Relaxed crystal structures

AgGeSb2 (P63/mmc), relaxed in r2SCAN+rVV10:
{"group": "P6_3/mmc", "cell": {"a": 3.924, "c": 14.195}, "sites": [["Ag", "2c", "1/3", "2/3", 0.25], ["Ge", "2a", 0, 0, 0], ["Sb", "4f", "1/3", "2/3", 0.621]]}

AgGeSb2 (I-42d), relaxed in r2SCAN+rVV10:
{"group": "I-42d", "cell": {"a": 6.305, "c": 11.779}, "sites": [["Ag", "4a", 0, 0, 0], ["Ge", "4b", 0, 0, 0.5], ["Sb", "8d", 0.2556, 0.25, 0.125]]}

AgGeSb2 (R-3m), relaxed in r2SCAN+rVV10:
{"group": "R-3m", "cell": {"a": 4.066, "c": 42.956}, "sites": [["Ge", "6c", 0, 0, 0.0288], ["Sb", "6c", 0, 0, 0.3927], ["Ag", "6c", 0, 0, 0.2303], ["Sb", "6c", 0, 0, 0.1452]]}

AgGeSb2 (Pm), relaxed in r2SCAN+rVV10:
{"group": "Pm", "cell": {"a": 4.316, "b": 4.271, "c": 108.433, "beta": 89.84}, "sites": [["Ge", "1a", 0, 0, 0], ["Ge", "1a", 0.4992, 0, 0.0126], ["Ge", "1b", 0.4985, 0.5, 0.0249], ["Ge", "1b", -0.0024, 0.5, 0.0371], ["Ge", "1a", -0.0032, 0, 0.0495], ["Ge", "1a", 0.496, 0, 0.0617], ["Ge", "1b", 0.4952, 0.5, 0.0741], ["Ge", "1b", -0.0057, 0.5, 0.0863], ["Ge", "1a", -0.0065, 0, 0.0986], ["Ge", "1a", 0.4926, 0, 0.1108], ["Ge", "1b", 0.4917, 0.5, 0.1232], ["Ge", "1b", -0.0091, 0.5, 0.1354], ["Ge", "1a", -0.01, 0, 0.1478], ["Ge", "1a", 0.4891, 0, 0.16], ["Ge", "1b", 0.4882, 0.5, 0.1724], ["Ge", "1b", -0.0126, 0.5, 0.1846], ["Ge", "1a", -0.0136, 0, 0.1969], ["Ge", "1a", 0.4855, 0, 0.2092], ["Ge", "1b", 0.4847, 0.5, 0.2216], ["Ge", "1b", -0.0162, 0.5, 0.234], ["Sb", "1a", -0.0202, 0, 0.2513], ["Sb", "1b", 0.4817, 0.5, 0.259], ["Sb", "1b", 0.4764, 0.5, 0.2852], ["Sb", "1a", 0.0083, 0, 0.2875], ["Sb", "1a", 0.0025, 0, 0.3139], ["Sb", "1b", 0.5407, 0.5, 0.3164], ["Sb", "1b", 0.5356, 0.5, 0.343], ["Sb", "1a", 0.0769, 0, 0.3454], ["Sb", "1a", 0.0644, 0, 0.372], ["Sb", "1b", 0.6059, 0.5, 0.3742], ["Sb", "1b", 0.5925, 0.5, 0.4009], ["Sb", "1a", 0.1345, 0, 0.4031], ["Sb", "1a", 0.1188, 0, 0.4298], ["Sb", "1b", 0.661, 0.5, 0.4319], ["Sb", "1b", 0.6446, 0.5, 0.4586], ["Sb", "1a", 0.1872, 0, 0.4608], ["Sb", "1a", 0.1698, 0, 0.4875], ["Sb", "1b", 0.7125, 0.5, 0.4896], ["Sb", "1b", 0.6948, 0.5, 0.5163], ["Sb", "1a", 0.2377, 0, 0.5185], ["Sb", "1a", 0.2196, 0, 0.5452], ["Sb", "1b", 0.7626, 0.5, 0.5473], ["Sb", "1b", 0.7443, 0.5, 0.574], ["Sb", "1a", 0.2874, 0, 0.5761], ["Sb", "1a", 0.2694, 0, 0.6029], ["Sb", "1b", 0.8127, 0.5, 0.605], ["Sb", "1b", 0.795, 0.5, 0.6317], ["Sb", "1a", 0.3384, 0, 0.6338], ["Sb", "1a", 0.3208, 0, 0.6606], ["Sb", "1b", 0.8643, 0.5, 0.6627], ["Sb", "1b", 0.8477, 0.5, 0.6894], ["Sb", "1a", 0.3908, 0, 0.6915], ["Sb", "1a", 0.3744, 0, 0.7182], ["Sb", "1b", 0.9179, 0.5, 0.7204], ["Sb", "1b", 0.9058, 0.5, 0.7472], ["Sb", "1a", 0.4479, 0, 0.7494], ["Sb", "1a", 0.4327, 0, 0.7761], ["Sb", "1b", -0.0276, 0.5, 0.7777], ["Sb", "1b", 0.9767, 0.5, 0.8045], ["Sb", "1a", 0.52, 0, 0.8097], ["Ag", "1a", 0.0101, 0, 0.8298], ["Ag", "1b", 0.5104, 0.5, 0.8299], ["Ag", "1a", 0.5089, 0, 0.8471], ["Ag", "1b", 0.0102, 0.5, 0.8473], ["Ag", "1a", 0.008, 0, 0.8644], ["Ag", "1b", 0.5089, 0.5, 0.8644], ["Ag", "1a", 0.507, 0, 0.8816], ["Ag", "1b", 0.0076, 0.5, 0.8816], ["Ag", "1a", 0.006, 0, 0.8989], ["Ag", "1b", 0.5063, 0.5, 0.8988], ["Ag", "1a", 0.505, 0, 0.916], ["Ag", "1b", 0.0052, 0.5, 0.916], ["Ag", "1a", 0.0039, 0, 0.9333], ["Ag", "1b", 0.5041, 0.5, 0.9331], ["Ag", "1a", 0.5029, 0, 0.9505], ["Ag", "1b", 0.003, 0.5, 0.9504], ["Ag", "1a", 0.0018, 0, 0.9678], ["Ag", "1b", 0.5019, 0.5, 0.9675], ["Ag", "1a", 0.5008, 0, 0.9845], ["Ag", "1b", 0.0007, 0.5, 0.9859]]}

AgGeSb2 (Pm), relaxed in r2SCAN+rVV10:
{"group": "Pm", "cell": {"a": 7.761, "b": 4.142, "c": 63.874, "beta": 90.32}, "sites": [["Ge", "1a", 0, 0, 0], ["Ge", "1a", 0.5006, 0, -0.0004], ["Ge", "1a", 0.2525, 0, 0.0229], ["Ge", "1a", 0.7501, 0, 0.023], ["Ge", "1b", 0.2537, 0.5, 0.0445], ["Ge", "1b", 0.7505, 0.5, 0.0446], ["Ge", "1b", 0.0034, 0.5, 0.067], ["Ge", "1b", 0.5028, 0.5, 0.0677], ["Ge", "1a", 0.0044, 0, 0.0883], ["Ge", "1a", 0.5036, 0, 0.0892], ["Ge", "1a", 0.2513, 0, 0.1116], ["Ge", "1a", 0.7587, 0, 0.1114], ["Ge", "1b", 0.2509, 0.5, 0.133], ["Ge", "1b", 0.7608, 0.5, 0.1328], ["Ge", "1b", 0.0059, 0.5, 0.1568], ["Ge", "1b", 0.5078, 0.5, 0.1546], ["Ge", "1a", 0.0068, 0, 0.1787], ["Ge", "1a", 0.509, 0, 0.1755], ["Ge", "1a", 0.2703, 0, 0.1995], ["Ge", "1a", 0.747, 0, 0.2001], ["Sb", "1b", 0.3185, 0.5, 0.2252], ["Sb", "1b", 0.6959, 0.5, 0.2258], ["Sb", "1b", 0.0088, 0.5, 0.268], ["Sb", "1a", 0.5033, 0, 0.2688], ["Sb", "1b", 0.3357, 0.5, 0.2926], ["Sb", "1a", 0.8374, 0, 0.2917], ["Sb", "1b", 0.6529, 0.5, 0.3286], ["Sb", "1a", 0.1517, 0, 0.3287], ["Sb", "1b", 0.9846, 0.5, 0.3525], ["Sb", "1a", 0.4851, 0, 0.3523], ["Sb", "1b", 0.2969, 0.5, 0.3884], ["Sb", "1a", 0.7966, 0, 0.3884], ["Sb", "1b", 0.6303, 0.5, 0.4122], ["Sb", "1a", 0.1305, 0, 0.4121], ["Sb", "1b", 0.9404, 0.5, 0.448], ["Sb", "1a", 0.4403, 0, 0.448], ["Sb", "1b", 0.2748, 0.5, 0.4718], ["Sb", "1a", 0.7749, 0, 0.4718], ["Sb", "1b", 0.5834, 0.5, 0.5076], ["Sb", "1a", 0.0834, 0, 0.5076], ["Sb", "1b", 0.9185, 0.5, 0.5314], ["Sb", "1a", 0.4185, 0, 0.5314], ["Sb", "1b", 0.2261, 0.5, 0.5671], ["Sb", "1a", 0.7263, 0, 0.5672], ["Sb", "1b", 0.5616, 0.5, 0.591], ["Sb", "1a", 0.0617, 0, 0.591], ["Sb", "1b", 0.8688, 0.5, 0.6267], ["Sb", "1a", 0.3694, 0, 0.6268], ["Sb", "1b", 0.2044, 0.5, 0.6507], ["Sb", "1a", 0.7045, 0, 0.6506], ["Sb", "1b", 0.5113, 0.5, 0.6863], ["Sb", "1a", 0.013, 0, 0.6863], ["Sb", "1b", 0.8475, 0.5, 0.7102], ["Sb", "1a", 0.3464, 0, 0.7104], ["Sb", "1b", 0.1542, 0.5, 0.7455], ["Sb", "1a", 0.6604, 0, 0.7462], ["Sb", "1b", 0.489, 0.5, 0.7697], ["Sb", "1a", 0.9907, 0, 0.7708], ["Sb", "1b", 0.2056, 0.5, 0.8083], ["Sb", "1b", 0.7889, 0.5, 0.8067], ["Ag", "1a", 0.2467, 0, 0.8384], ["Ag", "1a", 0.7416, 0, 0.837], ["Ag", "1b", -0.008, 0.5, 0.8429], ["Ag", "1b", 0.4961, 0.5, 0.8383], ["Ag", "1a", -0.0063, 0, 0.8732], ["Ag", "1a", 0.4974, 0, 0.872], ["Ag", "1b", 0.2527, 0.5, 0.8723], ["Ag", "1b", 0.7376, 0.5, 0.8724], ["Ag", "1a", 0.2488, 0, 0.9052], ["Ag", "1a", 0.7446, 0, 0.9055], ["Ag", "1b", -0.0034, 0.5, 0.9049], ["Ag", "1b", 0.4964, 0.5, 0.9055], ["Ag", "1a", -0.0015, 0, 0.9377], ["Ag", "1a", 0.4976, 0, 0.9382], ["Ag", "1b", 0.2467, 0.5, 0.9381], ["Ag", "1b", 0.749, 0.5, 0.9381], ["Ag", "1a", 0.2479, 0, 0.9695], ["Ag", "1a", 0.7506, 0, 0.9694], ["Ag", "1b", -0.0009, 0.5, 0.9739], ["Ag", "1b", 0.4996, 0.5, 0.9735]]}

AgGeSb2 (Cc), relaxed in r2SCAN+rVV10:
{"group": "Cc", "cell": {"a": 133.367, "b": 4.208, "c": 7.302, "beta": 90.1}, "sites": [["Ag", "4a", 0, 0.0004, 0], ["Ag", "4a", 0, 0.4993, 0.7516], ["Ag", "4a", 0.0164, 0.0029, 0.2502], ["Ag", "4a", 0.0164, 0.4974, 0.5024], ["Ag", "4a", 0.0326, 0.0012, 0.5016], ["Ag", "4a", 0.0327, 0.4989, 0.7521], ["Ag", "4a", 0.4673, 0.0036, 0.2494], ["Ag", "4a", 0.4674, 0.4991, 0.5001], ["Ag", "4a", 0.4837, 0.0023, 0.5012], ["Ag", "4a", 0.4836, 0.4989, 0.2494], ["Ge", "4a", 0.0607, 0.2541, 0.2123], ["Ge", "4a", 0.0792, 0.2508, 0.2132], ["Ge", "4a", 0.0847, 0.2496, 0.5466], ["Ge", "4a", 0.1032, 0.2494, 0.5474], ["Ge", "4a", 0.1086, 0.2504, 0.8808], ["Ge", "4a", 0.1271, 0.2501, 0.8813], ["Ge", "4a", 0.1326, 0.2499, 0.2146], ["Ge", "4a", 0.151, 0.2499, 0.2152], ["Ge", "4a", 0.1565, 0.25, 0.5485], ["Ge", "4a", 0.1749, 0.25, 0.5492], ["Sb", "4a", 0.0518, 0.2438, 0.8792], ["Sb", "4a", 0.1836, 0.25, 0.8826], ["Sb", "4a", 0.202, 0.25, 0.2162], ["Sb", "4a", 0.2137, 0.25, 0.5496], ["Sb", "4a", 0.2316, 0.25, 0.8832], ["Sb", "4a", 0.2433, 0.25, 0.2167], ["Sb", "4a", 0.261, 0.25, 0.5503], ["Sb", "4a", 0.2726, 0.25, 0.8838], ["Sb", "4a", 0.2903, 0.2501, 0.2174], ["Sb", "4a", 0.302, 0.2499, 0.5509], ["Sb", "4a", 0.3197, 0.2502, 0.8846], ["Sb", "4a", 0.3314, 0.2498, 0.2181], ["Sb", "4a", 0.349, 0.2502, 0.5517], ["Sb", "4a", 0.3607, 0.2498, 0.8852], ["Sb", "4a", 0.3783, 0.2505, 0.2186], ["Sb", "4a", 0.3901, 0.2491, 0.5521], ["Sb", "4a", 0.4074, 0.2518, 0.8855], ["Sb", "4a", 0.4193, 0.2463, 0.2188], ["Sb", "4a", 0.4364, 0.2542, 0.5526], ["Sb", "4a", 0.4485, 0.2413, 0.8854]]}

AgGeSb2 (Pm), relaxed in r2SCAN+rVV10:
{"group": "Pm", "cell": {"a": 7.338, "b": 4.24, "c": 65.851, "beta": 90.85}, "sites": [["Sb", "1a", 0, 0, 0], ["Sb", "1b", 0.4985, 0.5, -0.001], ["Ge", "1a", 0.337, 0, 0.0171], ["Ge", "1b", 0.8333, 0.5, 0.0172], ["Ge", "1a", 0.3418, 0, 0.0544], ["Ge", "1b", 0.8431, 0.5, 0.0545], ["Ge", "1a", 0.6772, 0, 0.0652], ["Ge", "1b", 0.1774, 0.5, 0.0653], ["Ge", "1a", 0.6822, 0, 0.1027], ["Ge", "1b", 0.1824, 0.5, 0.1028], ["Ge", "1a", 0.017, 0, 0.1137], ["Ge", "1b", 0.5173, 0.5, 0.1137], ["Ge", "1a", 0.0222, 0, 0.1511], ["Ge", "1b", 0.5224, 0.5, 0.1511], ["Ge", "1a", 0.3572, 0, 0.162], ["Ge", "1b", 0.8572, 0.5, 0.162], ["Ge", "1a", 0.3623, 0, 0.1994], ["Ge", "1b", 0.8623, 0.5, 0.1995], ["Ge", "1a", 0.6972, 0, 0.2103], ["Ge", "1b", 0.1972, 0.5, 0.2103], ["Ge", "1a", 0.7021, 0, 0.2475], ["Ge", "1b", 0.2022, 0.5, 0.2475], ["Sb", "1a", 0.0379, 0, 0.265], ["Sb", "1b", 0.5378, 0.5, 0.2651], ["Sb", "1a", 0.3762, 0, 0.3019], ["Sb", "1b", 0.8762, 0.5, 0.3019], ["Sb", "1a", 0.7127, 0, 0.3253], ["Sb", "1b", 0.2127, 0.5, 0.3253], ["Sb", "1a", 0.051, 0, 0.3611], ["Sb", "1b", 0.551, 0.5, 0.3611], ["Sb", "1a", 0.3875, 0, 0.3846], ["Sb", "1b", 0.8875, 0.5, 0.3846], ["Sb", "1a", 0.7257, 0, 0.4201], ["Sb", "1b", 0.2257, 0.5, 0.4201], ["Sb", "1a", 0.0622, 0, 0.4436], ["Sb", "1b", 0.5621, 0.5, 0.4436], ["Sb", "1a", 0.4003, 0, 0.4791], ["Sb", "1b", 0.9004, 0.5, 0.4791], ["Sb", "1a", 0.7368, 0, 0.5026], ["Sb", "1b", 0.2369, 0.5, 0.5026], ["Sb", "1a", 0.0751, 0, 0.538], ["Sb", "1b", 0.5752, 0.5, 0.538], ["Sb", "1a", 0.4116, 0, 0.5615], ["Sb", "1b", 0.9117, 0.5, 0.5615], ["Sb", "1a", 0.7501, 0, 0.5969], ["Sb", "1b", 0.2496, 0.5, 0.5968], ["Sb", "1a", 0.0868, 0, 0.6205], ["Sb", "1b", 0.586, 0.5, 0.6204], ["Sb", "1a", 0.426, 0, 0.6558], ["Sb", "1b", 0.9246, 0.5, 0.6557], ["Sb", "1a", 0.7629, 0, 0.6796], ["Sb", "1b", 0.2607, 0.5, 0.6793], ["Sb", "1a", 0.1017, 0, 0.7148], ["Sb", "1b", 0.6033, 0.5, 0.7152], ["Sb", "1a", 0.439, 0, 0.7391], ["Sb", "1b", 0.9393, 0.5, 0.7386], ["Sb", "1a", 0.2188, 0, 0.7833], ["Sb", "1a", 0.7107, 0, 0.7811], ["Ag", "1b", 0.9645, 0.5, 0.7842], ["Ag", "1b", 0.469, 0.5, 0.7866], ["Ag", "1a", 0.967, 0, 0.8179], ["Ag", "1a", 0.4734, 0, 0.8186], ["Ag", "1b", 0.2166, 0.5, 0.8195], ["Ag", "1b", 0.7248, 0.5, 0.8196], ["Ag", "1b", 0.975, 0.5, 0.8522], ["Ag", "1b", 0.4751, 0.5, 0.852], ["Ag", "1a", 0.2245, 0, 0.851], ["Ag", "1a", 0.7251, 0, 0.8514], ["Ag", "1a", 0.9806, 0, 0.8839], ["Ag", "1a", 0.4781, 0, 0.8844], ["Ag", "1b", 0.229, 0.5, 0.8847], ["Ag", "1b", 0.7301, 0.5, 0.885], ["Ag", "1b", 0.9862, 0.5, 0.9176], ["Ag", "1b", 0.4816, 0.5, 0.917], ["Ag", "1a", 0.2276, 0, 0.9176], ["Ag", "1a", 0.7401, 0, 0.9172], ["Ag", "1a", 0.9887, 0, 0.9564], ["Ag", "1a", 0.489, 0, 0.9506], ["Sb", "1b", 0.2405, 0.5, 0.9527], ["Sb", "1b", 0.7379, 0.5, 0.9513]]}

AgGeSb2 (P21/m), relaxed in r2SCAN+rVV10:
{"group": "P2_1/m", "cell": {"a": 5.642, "b": 4.136, "c": 53.342, "beta": 91.65}, "sites": [["Ag", "2e", 0.0866, 0.25, 0.403], ["Ag", "2e", 0.1085, 0.25, 0.4588], ["Ag", "2e", 0.1288, 0.25, 0.5137], ["Ag", "2e", 0.149, 0.25, 0.5693], ["Ag", "2e", 0.6152, 0.25, 0.4591], ["Ag", "2e", 0.6313, 0.25, 0.513], ["Ge", "2e", 0.0304, 0.25, 0.1932], ["Ge", "2e", 0.0345, 0.25, 0.2688], ["Ge", "2e", 0.4578, 0.25, 0.7697], ["Ge", "2e", 0.7256, 0.25, 0.8067], ["Ge", "2e", 0.778, 0.25, 0.1549], ["Ge", "2e", 0.7865, 0.25, 0.2302], ["Sb", "2e", 0.0618, 0.25, 0.1151], ["Sb", "2e", 0.2131, 0.25, 0.9099], ["Sb", "2e", 0.2597, 0.25, 0.6227], ["Sb", "2e", 0.3797, 0.25, 0.0585], ["Sb", "2e", 0.3979, 0.25, 0.3639], ["Sb", "2e", 0.5184, 0.25, 0.8511], ["Sb", "2e", 0.6401, 0.25, 0.0125], ["Sb", "2e", 0.6442, 0.25, 0.5687], ["Sb", "2e", 0.6688, 0.25, 0.7255], ["Sb", "2e", 0.7476, 0.25, 0.3087], ["Sb", "2e", 0.9547, 0.25, 0.9561], ["Sb", "2e", 0.9711, 0.25, 0.6673]]}

AgGeSb2 (Pm), no spin, relaxed in r2SCAN+rVV10:
{"group": "Pm", "cell": {"a": 5.661, "b": 4.122, "c": 87.216, "beta": 89.58}, "sites": [["Sb", "1a", 0.941, 0, 0], ["Ge", "1b", 0.235, 0.5, 0.0039], ["Ge", "1b", 0.4731, 0.5, 0.0273], ["Ge", "1a", 0.719, 0, 0.0271], ["Ge", "1a", 0.9724, 0, 0.0499], ["Ge", "1b", 0.2164, 0.5, 0.05], ["Ge", "1b", 0.4693, 0.5, 0.0728], ["Ge", "1a", 0.7146, 0, 0.0727], ["Ge", "1a", 0.9667, 0, 0.0955], ["Ge", "1b", 0.2123, 0.5, 0.0956], ["Ge", "1b", 0.4642, 0.5, 0.1184], ["Ge", "1a", 0.7099, 0, 0.1184], ["Ge", "1a", 0.9618, 0, 0.1412], ["Ge", "1b", 0.2074, 0.5, 0.1413], ["Ge", "1b", 0.4595, 0.5, 0.1641], ["Ge", "1a", 0.7049, 0, 0.164], ["Ge", "1a", 0.9576, 0, 0.1868], ["Ge", "1b", 0.2016, 0.5, 0.1869], ["Ge", "1b", 0.4551, 0.5, 0.2097], ["Ge", "1a", 0.7012, 0, 0.2095], ["Ge", "1a", 0.9344, 0, 0.2331], ["Sb", "1b", 0.2291, 0.5, 0.2367], ["Sb", "1a", 0.6328, 0, 0.2574], ["Sb", "1b", 0.9015, 0.5, 0.2723], ["Sb", "1a", 0.2613, 0, 0.2912], ["Sb", "1b", 0.5977, 0.5, 0.2995], ["Ag", "1a", 0.9397, 0, 0.3152], ["Ag", "1b", 0.6916, 0.5, 0.3322], ["Sb", "1b", 0.1963, 0.5, 0.3327], ["Ag", "1a", 0.9392, 0, 0.3495], ["Ag", "1a", 0.4468, 0, 0.3496], ["Ag", "1b", 0.6917, 0.5, 0.3663], ["Ag", "1b", 0.191, 0.5, 0.3667], ["Ag", "1a", 0.9385, 0, 0.383], ["Ag", "1a", 0.4408, 0, 0.383], ["Ag", "1b", 0.6873, 0.5, 0.3995], ["Ag", "1b", 0.1878, 0.5, 0.3994], ["Ag", "1a", 0.9358, 0, 0.4161], ["Ag", "1a", 0.4353, 0, 0.4162], ["Ag", "1b", 0.6845, 0.5, 0.4326], ["Ag", "1b", 0.1825, 0.5, 0.4326], ["Ag", "1a", 0.9314, 0, 0.4493], ["Ag", "1a", 0.4321, 0, 0.449], ["Ag", "1b", 0.6833, 0.5, 0.466], ["Ag", "1b", 0.1773, 0.5, 0.4659], ["Ag", "1a", 0.9323, 0, 0.4831], ["Sb", "1a", 0.4276, 0, 0.4832], ["Ag", "1b", 0.6875, 0.5, 0.5005], ["Sb", "1a", 0.018, 0, 0.5154], ["Sb", "1b", 0.3573, 0.5, 0.5247], ["Sb", "1a", 0.7092, 0, 0.5424], ["Sb", "1b", 1, 0.5, 0.5567], ["Sb", "1a", 0.3771, 0, 0.5737], ["Sb", "1b", 0.6979, 0.5, 0.5848], ["Sb", "1a", 0.0737, 0, 0.6014], ["Sb", "1b", 0.3509, 0.5, 0.6166], ["Sb", "1a", 0.7317, 0, 0.6333], ["Sb", "1b", 0.0519, 0.5, 0.6444], ["Sb", "1a", 0.4325, 0, 0.661], ["Sb", "1b", 0.7056, 0.5, 0.6764], ["Sb", "1a", 0.0893, 0, 0.6932], ["Sb", "1b", 0.4097, 0.5, 0.7042], ["Sb", "1a", 0.7936, 0, 0.7209], ["Sb", "1b", 0.0649, 0.5, 0.7364], ["Sb", "1a", 0.4492, 0, 0.7533], ["Sb", "1b", 0.7704, 0.5, 0.7642], ["Sb", "1a", 0.1557, 0, 0.7811], ["Sb", "1b", 0.4269, 0.5, 0.7966], ["Sb", "1a", 0.812, 0, 0.8137], ["Sb", "1b", 0.1344, 0.5, 0.8244], ["Sb", "1a", 0.5201, 0, 0.8415], ["Sb", "1b", 0.7913, 0.5, 0.857], ["Sb", "1a", 0.1764, 0, 0.8744], ["Sb", "1b", 0.5009, 0.5, 0.8847], ["Sb", "1a", 0.8885, 0, 0.9023], ["Sb", "1b", 0.1589, 0.5, 0.9178], ["Sb", "1a", 0.5498, 0, 0.936], ["Sb", "1b", 0.8751, 0.5, 0.9456], ["Sb", "1a", 0.2699, 0, 0.9642], ["Sb", "1b", 0.5338, 0.5, 0.9796]]}
